Relaxed surfaces of Ca3Sc2Si3O12 (Ia-3d)

Miller indices refer to the conventional cell with roughly a = 12.2 Å. A slab's termination, or an adsorbate's site, needn't be the most stable one. Unless it was free, the lattice is the bulk crystal's, which may come from another functional.

A (310) slab (36 Ca, 144 O, 24 Sc and 36 Si atoms), relaxed in r2SCAN with the first 125 atoms held:
240
Lattice="12.2421 0 0 -6.1211 19.3565 0 0 0 29.3625" pbc="T T F"
O 1.119 5.145 11.749
Si 3.061 2.42 11.804
Ca 9.182 2.42 11.804
Ca 0 7.259 11.804
Si 6.121 7.259 11.804
O -1.941 15.915 11.982
O 0.492 0.289 12.056
O 7.24 6.079 12.06
O 3.677 9.928 12.174
Si -4.591 18.389 12.287
Ca -1.53 18.389 12.287
Si 1.53 18.389 12.287
Ca 4.591 18.389 12.287
O 9.798 7.493 12.401
O 1.119 11.342 12.514
O 6.613 17.132 12.519
O 4.18 1.506 12.593
Si 0 10.162 12.771
Ca 6.121 10.162 12.771
O 7.24 12.276 12.826
Si -3.061 15.001 12.771
Ca 3.061 15.001 12.771
O 1.941 2.676 12.983
O 9.674 4.608 12.966
O 5.504 14.404 13.006
O 8.565 9.617 13.108
O 5.504 7.889 13.194
O 2.568 17.45 13.154
O 0.492 19.255 13.227
Sc 0 1.936 13.255
Sc 6.121 1.936 13.255
O 5.629 3.972 13.284
Sc -3.061 11.614 13.255
Sc 3.061 11.614 13.255
O 0.617 15.338 13.317
O 3.553 5.778 13.356
O -2.444 13.611 13.402
O 10.301 1.195 13.527
O 0.617 8.824 13.505
O -3.553 18.62 13.544
Ca 3.061 8.227 13.739
Si 9.182 8.227 13.739
O -1.119 10.952 13.685
Ca 0 13.066 13.739
Si 6.121 13.066 13.739
O 8.062 2.365 13.917
O -0.492 6.096 13.992
O 5.002 11.886 13.996
O -3.677 15.735 14.11
Si -1.53 4.839 14.223
Ca 1.53 4.839 14.223
Si 4.591 4.839 14.223
Ca 7.651 4.839 14.223
O 2.444 13.3 14.336
O -0.492 3.582 14.454
O 8.062 7.313 14.529
O -1.119 17.149 14.45
Ca 3.061 1.452 14.707
Si 9.182 1.452 14.707
Si 0 15.969 14.707
Ca 6.121 15.969 14.707
O 5.002 18.083 14.761
O 0.617 0.855 14.941
O -1.941 8.483 14.919
O 2.568 10.415 14.902
O 3.677 15.424 15.044
O 3.553 3.9 15.09
O 6.738 13.696 15.129
O 5.629 5.706 15.162
Sc 0 7.743 15.191
Sc 6.121 7.743 15.191
O 6.613 9.779 15.22
Sc -3.061 17.421 15.191
Sc 3.061 17.421 15.191
O 8.565 0.062 15.338
O 5.504 1.789 15.253
O -3.553 11.585 15.292
O -0.617 14.631 15.441
O 9.674 5.07 15.48
O 1.941 7.002 15.463
O 1.119 16.759 15.62
Ca -3.061 14.033 15.675
Si 3.061 14.033 15.675
Ca 0 18.873 15.675
Si 6.121 18.873 15.675
O 4.18 8.172 15.853
O 0.492 11.903 15.928
O -5.002 17.693 15.932
O 9.798 2.185 16.046
Ca -1.53 10.646 16.159
Si 1.53 10.646 16.159
Ca 4.591 10.646 16.159
Si 7.651 10.646 16.159
O -2.444 19.107 16.272
O 7.24 3.599 16.386
O 0.492 9.389 16.39
O 4.18 13.12 16.464
Ca 0 2.42 16.643
Si 6.121 2.42 16.643
Si 3.061 7.259 16.643
Ca 9.182 7.259 16.643
O 1.119 4.533 16.697
O -2.568 16.222 16.838
O -0.617 6.662 16.877
O 1.941 14.29 16.854
O 2.444 1.874 16.98
O 8.689 9.707 17.026
O 11.625 0.147 17.065
Sc 3.061 3.871 17.127
Sc 9.182 3.871 17.127
O 6.613 11.513 17.098
Sc 0 13.55 17.127
Sc 6.121 13.55 17.127
O 6.738 7.596 17.188
O 5.629 15.586 17.155
O 3.553 17.392 17.228
O 3.677 5.869 17.273
O 6.738 1.081 17.376
O 2.568 10.877 17.416
O -1.941 12.809 17.399
Si 3.061 0.484 17.61
Ca 9.182 0.484 17.61
O 5.002 3.209 17.556
Si 0 5.323 17.61
Ca 6.121 5.323 17.61
O 4.763 18.324 7.872
O 3.491 14.944 8.543
O -4.95 19.21 8.674
O 7.414 0.714 8.922
Ca 3.075 3.44 9.027
Si 5.958 18.187 8.951
O 5.359 2.76 9.061
Ca 0.33 17.943 9.146
Sc 3.257 18.944 9.149
O 3.576 12.274 9.18
O 2.374 17.257 9.166
O -0.768 11.806 9.273
O 0.809 3.781 9.488
O 6.607 16.816 9.522
Sc -3.132 19.276 9.509
O -2.686 13.774 9.579
Si 6.188 1.506 9.695
Si 2.991 15.784 9.755
O 5.032 0.27 9.859
Ca -3.429 15.776 9.855
Ca 0.277 1.541 10.007
Ca 1.43 11.983 9.991
O 3.703 7.883 10.101
O 1.871 9.882 10.11
O 5.057 19.085 10.113
Si -1.656 12.674 10.234
O 5.594 13.863 10.217
O 2.547 1.65 10.418
Si 4.546 12.555 10.423
Ca 7.489 12.697 10.541
O -1.266 5.42 10.58
O 1.741 15.144 10.613
Si 0.022 4.379 10.798
O 5.65 11.408 10.777
Si 2.916 9.044 10.906
Ca -2.871 9.487 10.883
Ca 5.815 4.231 10.958
O 5.118 6.217 11.048
O 4.059 16.256 10.982
O -3.532 18.165 11.013
O 6.81 2.153 11.136
O 3.577 3.825 11.124
O 6.999 8.399 11.082
O -2.741 11.703 11.153
Sc 5.947 15.483 11.21
Sc 3.158 6.222 11.275
O -0.606 13.463 11.285
O 2.549 19.31 11.348
O 0.437 17.544 11.352
O -0.694 2.992 11.471
Sc 9.204 5.936 11.54
O -0.775 9.463 11.521
Sc -0.019 15.335 11.465
O -4.255 14.818 11.645
O 3.503 12.885 11.699
O 2.123 7.779 11.835
O -0.25 17.764 17.625
O -4.324 13.801 17.748
O -1.124 4.177 17.889
O 2.459 7.944 18.025
Si -1.353 16.546 17.996
O -0.312 15.28 18.143
Si 4.628 16.421 18.128
Ca 1.631 16.502 18.109
O 8.578 5.666 18.252
O -0.969 10.218 18.298
O -4.214 18.952 18.335
Ca 0.055 8.234 18.407
O 5.013 9.413 18.61
Si -3.029 13.202 18.629
Ca 2.741 13.358 18.649
O 4.184 0.849 18.703
O 8.648 2.677 18.728
Si 6.255 8.232 18.652
Sc 2.954 9.631 18.848
Ca -4.055 16.316 18.778
O 3.631 15.362 18.9
Sc 6.162 19.2 18.947
O 0.589 5.997 19.042
O 0.607 12.34 19.02
Sc -0.182 19.316 18.98
O 0.399 2.017 19.132
O 2.46 3.846 19.136
O 5.67 17.264 19.062
O -2.164 7.661 19.251
Sc -2.681 9.87 19.33
Ca 6.665 11.083 19.321
O -3.527 11.728 19.259
O -2.056 17.164 19.279
O 5.599 6.918 19.399
O 7.422 9.074 19.418
O 1.86 18.865 19.447
Si -0.078 10.949 19.528
O 10.407 0.463 19.628
Ca 3.245 5.954 19.56
O -2.807 14.376 19.637
Si 9.151 6.336 19.669
O 1.22 9.862 19.762
O 6.318 1.634 20.079
Si 7.673 2.487 20.075
Ca 10.635 2.715 20.052
Si 1.466 2.848 20.055
Ca 4.345 2.677 20.243
O 10.168 5.209 20.38
O 7.228 3.99 20.486
Si 9.104 0.008 20.6
O -1.224 10.657 20.63
Sc -0.289 5.587 20.758
O 8.056 6.689 20.772
O 0.393 3.863 20.911
Sc 6.342 5.636 20.946
O 8.719 1.672 21.047
O 2.389 2.05 21.033
O 4.533 4.975 20.962
O 3.247 18.454 21.812

A (100) slab (24 Ca, 96 O, 16 Sc and 24 Si atoms), relaxed in r2SCAN with the first 64 atoms held:
160
Lattice="12.2421 0 0 0 12.2421 0 0 0 26.8511" pbc="T T F"
O 1.941 0.492 11.484
O 10.301 5.629 11.484
O 4.18 6.613 11.484
O 8.062 11.75 11.484
O 11.625 1.941 11.608
O 0.617 4.18 11.608
O 6.738 8.062 11.608
O 5.504 10.301 11.608
Sc 0 0 12.101
Sc 6.121 0 12.101
Si 3.061 1.53 12.101
Ca 9.182 1.53 12.101
Ca 3.061 4.591 12.101
Si 9.182 4.591 12.101
Sc 0 6.121 12.101
Sc 6.121 6.121 12.101
Si 3.061 7.651 12.101
Ca 9.182 7.651 12.101
Ca 3.061 10.712 12.101
Si 9.182 10.712 12.101
O 6.738 1.941 12.593
O 5.504 4.18 12.593
O 11.625 8.062 12.593
O 0.617 10.301 12.593
O 4.18 0.492 12.718
O 8.062 5.629 12.718
O 1.941 6.613 12.718
O 10.301 11.75 12.718
O 2.444 2.568 13.22
O 9.798 3.553 13.22
O 3.677 8.689 13.22
O 8.565 9.674 13.22
Ca 0 3.061 13.631
Si 6.121 3.061 13.631
Si 0 9.182 13.631
Ca 6.121 9.182 13.631
O 0.492 0.617 14.042
O 11.75 5.504 14.042
O 5.629 6.738 14.042
O 6.613 11.625 14.042
O 8.689 1.119 14.545
O 3.553 5.002 14.545
O 9.674 7.24 14.545
O 2.568 11.123 14.545
O 5.002 2.444 14.669
O 7.24 3.677 14.669
O 1.119 8.565 14.669
O 11.123 9.798 14.669
Si 1.53 0 15.161
Ca 4.591 0 15.161
Si 7.651 0 15.161
Ca 10.712 0 15.161
Sc 3.061 3.061 15.161
Sc 9.182 3.061 15.161
Ca 1.53 6.121 15.161
Si 4.591 6.121 15.161
Ca 7.651 6.121 15.161
Si 10.712 6.121 15.161
Sc 3.061 9.182 15.161
Sc 9.182 9.182 15.161
O 11.123 2.444 15.654
O 1.119 3.677 15.654
O 7.24 8.565 15.654
O 5.002 9.798 15.654
Si 6.121 3.061 7.477
Si 0 9.182 7.477
Ca 0 3.061 7.659
Ca 6.121 9.182 7.659
O 11.635 0.864 7.856
O 0.607 5.257 7.856
O 6.728 6.985 7.856
O 5.514 11.378 7.856
O 3.521 1.083 8.373
O 8.721 5.038 8.373
O 2.6 7.204 8.373
O 9.642 11.159 8.373
O 7.247 2.417 8.507
O 4.995 3.704 8.507
O 11.116 8.538 8.507
O 1.126 9.825 8.507
Si 10.666 0.108 8.928
Si 1.576 6.013 8.928
Si 7.698 6.229 8.928
Si 4.545 12.134 8.928
Ca 1.453 0.065 9.09
Ca 10.79 6.056 9.09
Ca 4.668 6.186 9.09
Ca 7.574 12.177 9.09
Sc 3.168 2.943 9.162
Sc 9.074 3.178 9.162
Sc 2.953 9.064 9.162
Sc 9.289 9.299 9.162
O 9.561 1.194 9.52
O 1.145 2.496 9.507
O 11.097 3.625 9.507
O 2.682 4.927 9.52
O 8.803 7.315 9.52
O 4.976 8.617 9.507
O 7.266 9.746 9.507
O 3.44 11.048 9.52
O 5.574 0.539 10.052
O 6.668 5.582 10.052
O 0.547 6.661 10.052
O 11.695 11.703 10.052
Si 0 3.061 10.604
Si 6.121 9.182 10.604
Ca 6.121 3.061 10.653
Ca 0 9.182 10.653
O 3.725 2.548 10.964
O 8.517 3.573 10.964
O 2.396 8.669 10.964
O 9.846 9.694 10.964
O 2.58 1.13 15.677
O 9.662 4.991 15.677
O 3.541 7.251 15.677
O 8.701 11.112 15.677
O 6.609 0.614 16.236
O 5.633 5.507 16.236
O 11.754 6.735 16.236
O 0.488 11.628 16.236
Si 0 3.061 16.732
Si 6.121 9.182 16.732
Ca 6.121 3.061 16.94
Ca 0 9.182 16.94
O 8.571 2.519 17.042
O 3.671 3.602 17.042
O 9.792 8.64 17.042
O 2.45 9.724 17.042
O 10.322 0.509 17.507
O 1.92 5.612 17.507
O 8.041 6.63 17.507
O 4.201 11.733 17.507
O 0.671 1.92 17.652
O 11.571 4.201 17.652
O 5.45 8.041 17.652
O 6.792 10.322 17.652
Sc 0.031 0.016 18.145
Sc 6.09 6.137 18.145
Sc 12.211 6.105 18.145
Sc 6.152 12.226 18.145
Si 9.167 1.469 18.189
Si 3.075 4.652 18.189
Si 9.196 7.591 18.189
Si 3.046 10.773 18.189
Ca 2.961 1.703 18.403
Ca 9.281 4.418 18.403
Ca 3.16 7.824 18.403
Ca 9.082 10.539 18.403
O 5.251 1.673 18.525
O 6.991 4.448 18.525
O 0.87 7.794 18.525
O 11.372 10.569 18.525
O 8.061 0.406 18.737
O 4.181 5.715 18.737
O 10.302 6.527 18.737
O 1.94 11.836 18.737
O 9.784 2.402 19.334
O 2.458 3.719 19.334
O 8.579 8.524 19.334
O 3.663 9.84 19.334
